Relaxed crystal structures

CsK2CoO2 (I4/mmm), relaxed in r2SCAN:
{"group": "I4/mmm", "cell": {"a": 5.268, "c": 9.719}, "sites": [["Cs", "2a", 0, 0, 0], ["K", "4d", 0, 0.5, 0.25], ["Co", "2b", 0, 0, 0.5], ["O", "4e", 0, 0, 0.3208]]}

K10Co4O9 (P1), relaxed in r2SCAN:
{"group": "P1", "cell": {"a": 6.666, "b": 8.977, "c": 9.144, "alpha": 60.41, "beta": 69.03, "gamma": 89.36}, "sites": [["K", "1a", 0, 0, 0], ["K", "1a", 0.0011, 0.9505, 0.476], ["K", "1a", 0.1785, 0.6709, 0.336], ["K", "1a", 0.3435, 0.4185, 0.7414], ["K", "1a", 0.3604, 0.4044, 0.142], ["K", "1a", 0.4958, 0.8705, 0.4717], ["K", "1a", 0.5245, 0.858, 0.8675], ["K", "1a", 0.6963, 0.5972, 0.2973], ["K", "1a", 0.8785, 0.3179, 0.1404], ["K", "1a", 0.8908, 0.2315, 0.6417], ["Co", "1a", 0.0934, 0.7307, 0.8566], ["Co", "1a", 0.4141, 0.1802, 0.5416], ["Co", "1a", 0.4672, 0.0938, 0.0685], ["Co", "1a", 0.8076, 0.5276, 0.7396], ["O", "1a", 0.0672, 0.6386, 0.7217], ["O", "1a", 0.1058, 0.6463, 0.0739], ["O", "1a", 0.1677, 0.9785, 0.6948], ["O", "1a", 0.2072, 0.1571, 0.1038], ["O", "1a", 0.3129, 0.3782, 0.4629], ["O", "1a", 0.5692, 0.8971, 0.1321], ["O", "1a", 0.6738, 0.1164, 0.5113], ["O", "1a", 0.7025, 0.3031, 0.9325], ["O", "1a", 0.7533, 0.6487, 0.5397]]}
